Relaxed structures from a DFT study of interstitial O at the 1/2⟨110⟩ edge dislocation in Cu (Fm-3m)

They can include metastable forms and reference structures, such as a clean host or a free molecule. Learned potentials proposed many of the starting structures, and made any amorphous part.

The defect in the dipole's cell (Cu744O), relaxed in PBEsol with the first 496 atoms held:
745
Lattice="39.2928 0 0 0.0652 24.6673 2.1821 0 0 8.7284" pbc="T T T"
Cu 5.089 1.185 0.643
Cu 7.713 1.241 0.63
Cu 12.999 1.242 0.629
Cu 15.63 1.194 0.639
Cu 10.354 1.254 0.627
Cu 18.799 7.198 0.646
Cu 36.534 0.855 0.705
Cu 39.145 0.963 0.687
Cu 2.47 1.083 0.664
Cu 18.251 1.096 0.66
Cu 4.413 7.314 0.707
Cu 16.393 7.328 0.745
Cu 6.801 7.376 0.841
Cu 14.007 7.36 0.882
Cu 9.194 7.347 0.952
Cu 11.606 7.337 0.968
Cu 11.69 3.262 1.247
Cu 1.09 3.043 1.344
Cu 19.637 3.057 1.338
Cu 3.714 3.163 1.313
Cu 6.355 3.248 1.277
Cu 14.358 3.248 1.267
Cu 17.007 3.177 1.303
Cu 9.016 3.266 1.251
Cu 32.524 8.962 1.328
Cu 35.009 8.998 1.342
Cu 32.599 2.797 1.386
Cu 35.184 2.846 1.381
Cu 22.25 2.94 1.364
Cu 37.776 2.931 1.367
Cu 22.6 9.085 1.366
Cu 37.483 9.075 1.36
Cu 0.648 9.191 1.385
Cu 20.147 9.207 1.397
Cu 3.089 9.328 1.43
Cu 17.708 9.346 1.448
Cu 37.361 15.303 1.44
Cu 5.526 9.432 1.498
Cu 15.269 9.433 1.52
Cu 0.508 15.44 1.487
Cu 2.964 15.559 1.514
Cu 5.437 15.64 1.531
Cu 15.375 15.643 1.532
Cu 7.921 15.679 1.546
Cu 12.893 15.679 1.548
Cu 10.399 9.442 1.607
Cu 12.832 9.444 1.587
Cu 7.966 9.455 1.571
Cu 10.407 15.689 1.554
Cu 10.356 5.27 1.825
Cu 13.034 5.269 1.841
Cu 4.961 5.233 1.935
Cu 15.742 5.24 1.909
Cu 7.671 5.276 1.856
Cu 21.044 5.02 2.031
Cu 38.989 5.01 2.039
Cu 2.3 5.124 2.001
Cu 18.425 5.138 1.986
Cu 28.745 4.833 2.072
Cu 31.298 4.831 2.073
Cu 23.625 4.925 2.056
Cu 26.189 4.862 2.068
Cu 33.853 4.858 2.071
Cu 36.414 4.918 2.061
Cu 36.209 11.102 2.103
Cu 38.665 11.208 2.132
Cu 1.818 11.341 2.164
Cu 18.982 11.357 2.171
Cu 4.266 11.46 2.203
Cu 6.72 11.522 2.248
Cu 16.533 11.468 2.212
Cu 38.456 17.451 2.243
Cu 37.963 23.549 2.213
Cu 1.288 23.669 2.191
Cu 3.9 23.779 2.171
Cu 16.947 23.789 2.17
Cu 6.506 23.856 2.16
Cu 9.114 23.892 2.158
Cu 11.727 23.894 2.159
Cu 14.338 23.862 2.16
Cu 9.175 11.532 2.286
Cu 11.625 11.528 2.291
Cu 14.078 11.518 2.26
Cu 1.626 17.575 2.27
Cu 4.123 17.67 2.273
Cu 6.636 17.729 2.274
Cu 14.188 17.732 2.275
Cu 16.699 17.677 2.273
Cu 9.154 17.755 2.276
Cu 11.671 17.755 2.277
Cu 3.779 1.138 2.835
Cu 6.399 1.22 2.817
Cu 14.316 1.224 2.814
Cu 16.941 1.15 2.831
Cu 9.031 1.251 2.81
Cu 11.678 1.251 2.809
Cu 24.998 6.94 2.784
Cu 27.512 6.899 2.781
Cu 30.03 6.886 2.78
Cu 32.547 6.896 2.782
Cu 35.064 6.934 2.784
Cu 22.495 7.017 2.787
Cu 37.572 7.008 2.784
Cu 0.765 7.115 2.794
Cu 20.02 7.13 2.805
Cu 3.209 7.248 2.841
Cu 35.231 0.814 2.894
Cu 37.838 0.906 2.879
Cu 1.16 1.023 2.858
Cu 19.562 1.036 2.854
Cu 17.591 7.269 2.869
Cu 37.408 13.226 2.871
Cu 0.561 13.357 2.907
Cu 3.01 13.484 2.937
Cu 17.794 13.494 2.938
Cu 5.608 7.36 2.953
Cu 15.2 7.36 2.996
Cu 5.47 13.57 2.965
Cu 7.936 13.607 2.993
Cu 10.403 13.612 3.007
Cu 12.869 13.604 2.997
Cu 15.334 13.572 2.97
Cu 0.148 19.567 3.039
Cu 2.738 19.674 3.008
Cu 5.306 19.753 2.991
Cu 7.864 19.8 2.985
Cu 10.417 19.815 2.985
Cu 12.971 19.803 2.987
Cu 15.529 19.76 2.993
Cu 12.81 7.347 3.118
Cu 7.995 7.365 3.088
Cu 10.399 7.336 3.155
Cu 7.683 3.263 3.444
Cu 10.353 3.264 3.428
Cu 13.026 3.259 3.437
Cu 20.946 2.996 3.534
Cu 39.077 2.984 3.539
Cu 2.4 3.104 3.512
Cu 18.324 3.12 3.504
Cu 5.032 3.214 3.477
Cu 15.685 3.222 3.467
Cu 23.833 9.04 3.537
Cu 31.281 8.956 3.506
Cu 33.767 8.975 3.517
Cu 36.248 9.031 3.533
Cu 33.891 2.817 3.567
Cu 36.479 2.884 3.558
Cu 21.371 9.142 3.562
Cu 38.715 9.129 3.553
Cu 1.87 9.259 3.587
Cu 18.926 9.278 3.602
Cu 4.307 9.389 3.643
Cu 38.58 15.371 3.648
Cu 14.05 9.445 3.74
Cu 16.489 9.4 3.664
Cu 6.747 9.452 3.719
Cu 1.733 15.503 3.684
Cu 4.199 15.605 3.705
Cu 16.613 15.611 3.704
Cu 6.678 15.664 3.721
Cu 9.164 15.687 3.733
Cu 11.65 15.686 3.735
Cu 14.135 15.665 3.723
Cu 38.032 21.527 3.731
Cu 1.356 21.648 3.703
Cu 3.956 21.751 3.683
Cu 6.545 21.821 3.673
Cu 14.296 21.827 3.674
Cu 16.885 21.76 3.683
Cu 9.128 21.856 3.671
Cu 11.711 21.858 3.672
Cu 9.183 9.448 3.778
Cu 11.615 9.441 3.786
Cu 9.018 5.274 4.016
Cu 11.693 5.269 4.009
Cu 17.093 5.196 4.133
Cu 6.315 5.265 4.074
Cu 14.385 5.262 4.051
Cu 24.909 4.889 4.246
Cu 35.132 4.884 4.25
Cu 22.338 4.968 4.228
Cu 37.699 4.961 4.234
Cu 0.993 5.065 4.204
Cu 19.741 5.077 4.194
Cu 3.622 5.183 4.154
Cu 27.468 4.844 4.253
Cu 30.021 4.828 4.255
Cu 32.575 4.841 4.255
Cu 34.978 11.068 4.271
Cu 37.438 11.149 4.3
Cu 0.595 11.273 4.329
Cu 20.205 11.288 4.336
Cu 5.203 23.822 4.347
Cu 15.642 23.831 4.346
Cu 7.809 23.879 4.34
Cu 10.42 23.897 4.341
Cu 13.033 23.882 4.341
Cu 3.041 11.406 4.365
Cu 17.758 11.419 4.373
Cu 5.492 11.499 4.407
Cu 15.305 11.501 4.418
Cu 0.389 17.517 4.444
Cu 36.653 23.495 4.406
Cu 39.272 23.609 4.384
Cu 2.595 23.727 4.363
Cu 18.253 23.739 4.361
Cu 7.948 11.531 4.452
Cu 10.4 11.53 4.475
Cu 12.851 11.526 4.461
Cu 2.872 17.626 4.455
Cu 5.379 17.704 4.455
Cu 7.895 17.745 4.457
Cu 12.93 17.747 4.459
Cu 15.445 17.709 4.456
Cu 10.413 17.758 4.459
Cu 2.47 1.083 5.029
Cu 18.251 1.096 5.024
Cu 5.089 1.185 5.007
Cu 7.713 1.241 4.994
Cu 12.999 1.242 4.993
Cu 15.63 1.194 5.003
Cu 10.354 1.254 4.991
Cu 26.254 6.915 4.964
Cu 28.771 6.889 4.962
Cu 31.288 6.888 4.963
Cu 33.806 6.911 4.966
Cu 23.744 6.974 4.967
Cu 36.32 6.966 4.966
Cu 21.253 7.069 4.975
Cu 38.819 7.058 4.969
Cu 1.993 7.179 4.992
Cu 18.799 7.198 5.011
Cu 36.183 13.174 5.033
Cu 36.534 0.855 5.07
Cu 39.145 0.963 5.051
Cu 4.413 7.314 5.071
Cu 16.393 7.328 5.109
Cu 38.631 13.289 5.072
Cu 1.784 13.423 5.105
Cu 4.239 13.533 5.133
Cu 16.565 13.54 5.136
Cu 6.801 7.376 5.206
Cu 14.007 7.36 5.246
Cu 6.703 13.594 5.162
Cu 9.17 13.612 5.185
Cu 11.636 13.61 5.187
Cu 14.101 13.593 5.167
Cu 38.132 19.508 5.243
Cu 1.447 19.623 5.204
Cu 4.023 19.717 5.18
Cu 16.812 19.727 5.182
Cu 6.586 19.781 5.169
Cu 9.141 19.811 5.166
Cu 11.694 19.812 5.167
Cu 14.249 19.785 5.171
Cu 9.194 7.347 5.316
Cu 11.606 7.337 5.332
Cu 6.355 3.248 5.641
Cu 14.358 3.248 5.632
Cu 9.016 3.266 5.615
Cu 11.69 3.262 5.612
Cu 35.184 2.846 5.746
Cu 22.25 2.94 5.728
Cu 37.776 2.931 5.731
Cu 1.09 3.043 5.708
Cu 19.637 3.057 5.702
Cu 3.714 3.163 5.677
Cu 17.007 3.177 5.668
Cu 32.524 8.962 5.692
Cu 35.009 8.998 5.707
Cu 22.6 9.085 5.73
Cu 37.483 9.075 5.724
Cu 32.599 2.797 5.75
Cu 0.648 9.191 5.75
Cu 20.147 9.207 5.761
Cu 3.089 9.328 5.794
Cu 17.708 9.346 5.812
Cu 37.361 15.303 5.804
Cu 5.526 9.432 5.862
Cu 15.269 9.433 5.884
Cu 7.966 9.455 5.936
Cu 0.508 15.44 5.851
Cu 2.964 15.559 5.878
Cu 5.437 15.64 5.896
Cu 15.375 15.643 5.896
Cu 7.921 15.679 5.91
Cu 10.407 15.689 5.918
Cu 12.893 15.679 5.912
Cu 39.343 21.589 5.898
Cu 2.658 21.703 5.874
Cu 5.251 21.791 5.859
Cu 7.837 21.843 5.854
Cu 13.003 21.847 5.855
Cu 15.589 21.798 5.86
Cu 10.42 21.861 5.854
Cu 10.399 9.442 5.971
Cu 12.832 9.444 5.951
Cu 7.671 5.276 6.22
Cu 10.356 5.27 6.189
Cu 13.034 5.268 6.205
Cu 18.425 5.138 6.35
Cu 4.961 5.233 6.299
Cu 15.742 5.24 6.273
Cu 28.745 4.833 6.436
Cu 31.298 4.831 6.437
Cu 23.625 4.925 6.421
Cu 26.189 4.862 6.432
Cu 33.853 4.858 6.435
Cu 36.414 4.918 6.425
Cu 21.044 5.02 6.395
Cu 38.989 5.01 6.403
Cu 2.3 5.124 6.365
Cu 36.209 11.102 6.468
Cu 38.665 11.208 6.496
Cu 1.818 11.341 6.528
Cu 18.982 11.357 6.535
Cu 3.9 23.779 6.536
Cu 16.947 23.789 6.534
Cu 6.506 23.856 6.524
Cu 9.114 23.892 6.523
Cu 11.727 23.894 6.523
Cu 14.338 23.862 6.525
Cu 4.266 11.46 6.567
Cu 6.72 11.522 6.612
Cu 9.175 11.532 6.65
Cu 14.078 11.518 6.624
Cu 16.533 11.468 6.577
Cu 38.456 17.451 6.607
Cu 1.626 17.575 6.634
Cu 4.123 17.67 6.637
Cu 6.636 17.729 6.638
Cu 14.188 17.732 6.639
Cu 16.699 17.677 6.637
Cu 9.154 17.755 6.641
Cu 11.671 17.755 6.642
Cu 37.963 23.549 6.577
Cu 1.288 23.669 6.555
Cu 11.625 11.528 6.655
Cu 24.998 6.94 7.148
Cu 27.512 6.899 7.145
Cu 30.03 6.886 7.144
Cu 32.547 6.896 7.146
Cu 35.064 6.934 7.148
Cu 37.572 7.008 7.148
Cu 37.838 0.906 7.243
Cu 1.16 1.023 7.222
Cu 19.562 1.036 7.218
Cu 3.779 1.138 7.199
Cu 6.399 1.22 7.181
Cu 14.316 1.224 7.178
Cu 16.941 1.15 7.195
Cu 9.031 1.251 7.173
Cu 11.678 1.251 7.173
Cu 22.495 7.017 7.151
Cu 0.765 7.115 7.157
Cu 20.02 7.13 7.168
Cu 3.209 7.248 7.204
Cu 17.591 7.269 7.233
Cu 37.408 13.226 7.235
Cu 35.231 0.814 7.258
Cu 5.608 7.36 7.316
Cu 0.561 13.357 7.271
Cu 3.01 13.484 7.302
Cu 17.794 13.494 7.303
Cu 5.47 13.57 7.33
Cu 15.334 13.572 7.334
Cu 7.864 19.8 7.349
Cu 10.417 19.815 7.349
Cu 15.2 7.36 7.36
Cu 7.936 13.607 7.357
Cu 10.403 13.612 7.371
Cu 12.869 13.604 7.362
Cu 0.148 19.567 7.403
Cu 2.738 19.674 7.372
Cu 5.306 19.753 7.355
Cu 12.971 19.803 7.351
Cu 15.529 19.76 7.357
Cu 10.399 7.336 7.519
Cu 12.809 7.347 7.482
Cu 7.995 7.365 7.452
Cu 5.032 3.214 7.841
Cu 15.685 3.222 7.83
Cu 7.683 3.263 7.808
Cu 10.353 3.264 7.792
Cu 13.026 3.259 7.801
Cu 33.891 2.817 7.931
Cu 36.479 2.884 7.921
Cu 20.946 2.996 7.898
Cu 39.077 2.984 7.902
Cu 2.4 3.104 7.875
Cu 18.324 3.12 7.868
Cu 23.833 9.04 7.901
Cu 31.281 8.956 7.869
Cu 33.767 8.975 7.881
Cu 36.248 9.031 7.896
Cu 21.371 9.142 7.926
Cu 38.715 9.129 7.917
Cu 1.87 9.259 7.951
Cu 18.926 9.278 7.965
Cu 4.307 9.389 8.007
Cu 16.489 9.4 8.028
Cu 38.58 15.371 8.013
Cu 1.733 15.503 8.049
Cu 3.956 21.751 8.048
Cu 6.545 21.821 8.037
Cu 14.296 21.827 8.038
Cu 16.885 21.76 8.048
Cu 9.128 21.856 8.036
Cu 11.711 21.858 8.036
Cu 9.183 9.448 8.142
Cu 14.05 9.445 8.104
Cu 6.747 9.452 8.083
Cu 4.199 15.605 8.07
Cu 16.613 15.611 8.069
Cu 6.678 15.664 8.086
Cu 9.164 15.687 8.098
Cu 11.65 15.686 8.099
Cu 14.135 15.665 8.088
Cu 38.032 21.527 8.095
Cu 1.356 21.648 8.067
Cu 11.615 9.441 8.15
Cu 6.315 5.265 8.438
Cu 9.018 5.274 8.38
Cu 11.693 5.269 8.373
Cu 14.385 5.262 8.414
Cu 3.622 5.183 8.518
Cu 17.093 5.196 8.497
Cu 27.468 4.844 8.616
Cu 30.021 4.828 8.618
Cu 32.575 4.841 8.619
Cu 24.909 4.889 8.609
Cu 35.132 4.884 8.613
Cu 22.338 4.968 8.592
Cu 37.699 4.961 8.597
Cu 0.993 5.065 8.568
Cu 19.741 5.077 8.558
Cu 34.978 11.068 8.635
Cu 37.438 11.149 8.663
Cu 0.595 11.273 8.693
Cu 20.205 11.288 8.699
Cu 3.041 11.406 8.729
Cu 17.758 11.419 8.737
Cu 39.272 23.609 8.749
Cu 2.595 23.727 8.727
Cu 18.253 23.739 8.725
Cu 5.203 23.822 8.711
Cu 15.642 23.831 8.711
Cu 7.809 23.879 8.705
Cu 10.42 23.897 8.706
Cu 13.033 23.882 8.706
Cu 5.492 11.499 8.771
Cu 7.948 11.531 8.816
Cu 10.4 11.53 8.839
Cu 12.851 11.526 8.825
Cu 15.305 11.501 8.782
Cu 0.389 17.517 8.809
Cu 2.872 17.626 8.82
Cu 5.379 17.704 8.82
Cu 7.895 17.745 8.822
Cu 12.93 17.747 8.823
Cu 15.445 17.709 8.821
Cu 10.413 17.758 8.824
Cu 36.653 23.495 8.771
Cu 26.254 6.915 9.328
Cu 28.771 6.889 9.326
Cu 31.288 6.888 9.327
Cu 33.806 6.911 9.329
Cu 23.744 6.974 9.331
Cu 36.32 6.966 9.33
Cu 21.253 7.069 9.338
Cu 38.819 7.058 9.332
Cu 1.993 7.179 9.356
Cu 36.183 13.174 9.398
Cu 38.631 13.289 9.437
Cu 1.784 13.423 9.47
Cu 4.239 13.533 9.498
Cu 16.565 13.54 9.501
Cu 6.703 13.594 9.527
Cu 9.17 13.612 9.549
Cu 14.101 13.593 9.532
Cu 4.023 19.717 9.545
Cu 16.812 19.727 9.546
Cu 6.586 19.781 9.534
Cu 9.141 19.811 9.531
Cu 11.694 19.812 9.532
Cu 14.249 19.785 9.536
Cu 11.636 13.61 9.552
Cu 38.132 19.508 9.608
Cu 1.447 19.623 9.568
Cu 2.658 21.703 10.239
Cu 5.251 21.791 10.224
Cu 7.837 21.843 10.218
Cu 13.003 21.847 10.22
Cu 15.589 21.798 10.224
Cu 10.42 21.861 10.219
Cu 39.343 21.589 10.263
Cu 28.705 0.748 0.707
Cu 31.317 0.749 0.71
Cu 26.098 0.788 0.703
Cu 33.932 0.788 0.718
Cu 23.489 0.866 0.696
Cu 20.869 0.979 0.684
Cu 25.07 9.002 1.347
Cu 27.552 8.961 1.332
Cu 30.038 8.952 1.323
Cu 27.434 2.799 1.381
Cu 30.015 2.782 1.383
Cu 24.847 2.853 1.375
Cu 25.179 15.201 1.377
Cu 34.926 15.204 1.374
Cu 22.74 15.314 1.43
Cu 20.301 15.45 1.48
Cu 17.846 15.567 1.51
Cu 28.863 17.302 1.93
Cu 31.276 17.283 1.942
Cu 26.452 17.269 2.021
Cu 33.663 17.262 2.036
Cu 26.345 11.045 2.083
Cu 28.811 11.026 2.059
Cu 31.278 11.028 2.055
Cu 33.746 11.043 2.075
Cu 23.881 11.111 2.108
Cu 21.427 11.219 2.135
Cu 24.058 17.325 2.147
Cu 36.045 17.319 2.164
Cu 21.646 17.463 2.23
Cu 27.431 23.397 2.223
Cu 30.075 23.383 2.232
Cu 24.801 23.459 2.215
Cu 35.351 23.456 2.238
Cu 22.169 23.57 2.211
Cu 19.555 23.686 2.191
Cu 19.188 17.584 2.262
Cu 32.736 23.413 2.251
Cu 25.14 13.141 2.834
Cu 27.598 13.111 2.79
Cu 30.051 13.106 2.768
Cu 32.504 13.105 2.785
Cu 34.957 13.137 2.829
Cu 30.011 0.744 2.89
Cu 24.792 0.826 2.884
Cu 27.401 0.761 2.889
Cu 32.623 0.762 2.896
Cu 22.18 0.92 2.873
Cu 22.686 13.234 2.867
Cu 20.243 13.37 2.906
Cu 20.665 19.58 3.03
Cu 18.09 19.684 3.007
Cu 25.96 19.389 3.116
Cu 23.273 19.463 3.062
Cu 36.816 19.45 3.091
Cu 28.757 19.372 3.221
Cu 31.459 19.367 3.238
Cu 34.137 19.375 3.172
Cu 26.31 8.975 3.52
Cu 28.795 8.952 3.507
Cu 26.398 15.186 3.523
Cu 28.843 15.185 3.467
Cu 31.275 15.186 3.463
Cu 33.708 15.184 3.519
Cu 26.142 2.823 3.561
Cu 28.724 2.787 3.564
Cu 31.306 2.786 3.566
Cu 23.551 2.894 3.552
Cu 23.952 15.249 3.581
Cu 36.145 15.244 3.591
Cu 21.52 15.383 3.64
Cu 19.075 15.513 3.678
Cu 24.718 21.441 3.736
Cu 27.388 21.392 3.749
Cu 22.084 21.546 3.726
Cu 19.477 21.662 3.703
Cu 30.086 21.374 3.792
Cu 32.772 21.384 3.804
Cu 35.41 21.425 3.769
Cu 27.655 17.261 4.126
Cu 30.064 17.303 4.09
Cu 27.579 11.028 4.247
Cu 30.047 11.022 4.233
Cu 32.512 11.034 4.246
Cu 25.252 17.287 4.249
Cu 32.468 17.27 4.16
Cu 25.111 11.066 4.275
Cu 22.651 11.159 4.303
Cu 34.851 17.276 4.284
Cu 22.856 17.396 4.378
Cu 37.245 17.382 4.394
Cu 20.419 17.526 4.432
Cu 26.109 23.432 4.402
Cu 28.752 23.388 4.412
Cu 31.401 23.39 4.419
Cu 34.04 23.424 4.427
Cu 23.486 23.512 4.394
Cu 20.864 23.626 4.382
Cu 17.944 17.634 4.45
Cu 20.87 0.978 5.046
Cu 26.369 13.098 4.99
Cu 28.83 13.09 4.954
Cu 31.277 13.109 4.954
Cu 33.731 13.115 4.989
Cu 23.909 13.174 5.03
Cu 28.704 0.749 5.07
Cu 26.098 0.789 5.067
Cu 31.32 0.755 5.076
Cu 33.927 0.784 5.077
Cu 23.483 0.873 5.064
Cu 21.463 13.3 5.07
Cu 19.019 13.436 5.105
Cu 24.57 19.421 5.242
Cu 27.289 19.438 5.211
Cu 21.958 19.522 5.226
Cu 19.374 19.634 5.199
Cu 35.483 19.403 5.31
Cu 30.126 19.374 5.395
Cu 32.796 19.364 5.386
Cu 30.062 15.19 5.639
Cu 27.434 2.799 5.746
Cu 30.014 2.782 5.748
Cu 24.849 2.853 5.74
Cu 30.038 8.949 5.687
Cu 25.07 8.999 5.71
Cu 27.552 8.959 5.694
Cu 27.63 15.137 5.662
Cu 25.16 15.174 5.725
Cu 32.493 15.183 5.669
Cu 34.928 15.204 5.738
Cu 22.731 15.313 5.796
Cu 20.296 15.45 5.844
Cu 17.845 15.567 5.875
Cu 26.018 21.426 5.938
Cu 23.393 21.495 5.915
Cu 36.724 21.472 5.932
Cu 20.778 21.605 5.896
Cu 18.179 21.716 5.874
Cu 28.751 21.377 5.969
Cu 31.431 21.379 5.981
Cu 34.091 21.395 5.968
Cu 28.889 17.247 6.272
Cu 31.272 17.298 6.299
Cu 26.344 11.036 6.444
Cu 28.813 11.018 6.421
Cu 31.279 11.026 6.418
Cu 33.745 11.045 6.44
Cu 26.388 17.104 6.352
Cu 33.66 17.263 6.4
Cu 23.88 11.105 6.471
Cu 21.428 11.221 6.501
Cu 24.039 17.34 6.515
Cu 36.043 17.319 6.527
Cu 21.634 17.463 6.594
Cu 19.184 17.585 6.627
Cu 27.428 23.393 6.59
Cu 30.083 23.394 6.601
Cu 32.722 23.403 6.608
Cu 24.786 23.478 6.586
Cu 35.348 23.454 6.6
Cu 22.172 23.569 6.573
Cu 19.556 23.685 6.553
O 27.458 18.593 6.995
Cu 30.052 13.099 7.132
Cu 32.503 13.109 7.15
Cu 24.794 0.823 7.248
Cu 22.177 0.924 7.24
Cu 25.139 13.124 7.196
Cu 27.6 13.085 7.154
Cu 34.957 13.138 7.193
Cu 22.69 13.237 7.233
Cu 30.009 0.747 7.256
Cu 27.4 0.761 7.253
Cu 32.631 0.774 7.264
Cu 20.244 13.37 7.271
Cu 23.247 19.478 7.433
Cu 20.662 19.582 7.396
Cu 18.09 19.684 7.371
Cu 25.749 19.422 7.497
Cu 34.141 19.376 7.535
Cu 36.816 19.45 7.454
Cu 31.497 19.377 7.592
Cu 29.013 19.461 7.697
Cu 28.843 15.169 7.829
Cu 31.273 15.188 7.829
Cu 26.142 2.822 7.925
Cu 28.723 2.787 7.929
Cu 31.305 2.787 7.931
Cu 23.551 2.894 7.917
Cu 26.31 8.974 7.885
Cu 28.795 8.951 7.872
Cu 26.398 15.146 7.893
Cu 23.958 15.249 7.947
Cu 33.707 15.186 7.882
Cu 36.145 15.245 7.956
Cu 21.522 15.384 8.005
Cu 19.076 15.513 8.044
Cu 27.383 21.373 8.138
Cu 35.413 21.426 8.132
Cu 24.685 21.471 8.126
Cu 22.073 21.557 8.093
Cu 19.474 21.664 8.067
Cu 30.165 21.44 8.192
Cu 32.786 21.396 8.167
Cu 30.08 17.289 8.479
Cu 32.473 17.274 8.525
Cu 27.578 11.026 8.615
Cu 30.044 11.024 8.599
Cu 32.512 11.033 8.609
Cu 25.112 11.066 8.642
Cu 27.657 17.212 8.57
Cu 25.244 17.255 8.649
Cu 34.854 17.277 8.649
Cu 22.653 11.161 8.668
Cu 22.854 17.4 8.743
Cu 20.859 23.631 8.747
Cu 37.246 17.382 8.758
Cu 20.42 17.528 8.798
Cu 17.945 17.635 8.815
Cu 26.111 23.428 8.765
Cu 28.75 23.39 8.773
Cu 31.429 23.42 8.802
Cu 34.046 23.43 8.79
Cu 23.473 23.523 8.768
Cu 28.824 13.101 9.323
Cu 31.275 13.106 9.319
Cu 26.37 13.106 9.362
Cu 33.73 13.115 9.352
Cu 23.915 13.181 9.397
Cu 21.466 13.302 9.434
Cu 19.02 13.436 9.469
Cu 21.961 19.527 9.596
Cu 19.373 19.636 9.564
Cu 24.61 19.413 9.668
Cu 35.484 19.404 9.676
Cu 27.396 19.371 9.781
Cu 30.157 19.373 9.837
Cu 32.8 19.368 9.758
Cu 27.622 15.183 10.04
Cu 30.056 15.192 10.005
Cu 32.49 15.181 10.031
Cu 18.178 21.716 10.239
Cu 26.051 21.395 10.286
Cu 28.749 21.37 10.313
Cu 34.097 21.399 10.335
Cu 23.39 21.492 10.288
Cu 36.725 21.472 10.297
Cu 20.776 21.608 10.262
Cu 31.459 21.393 10.368
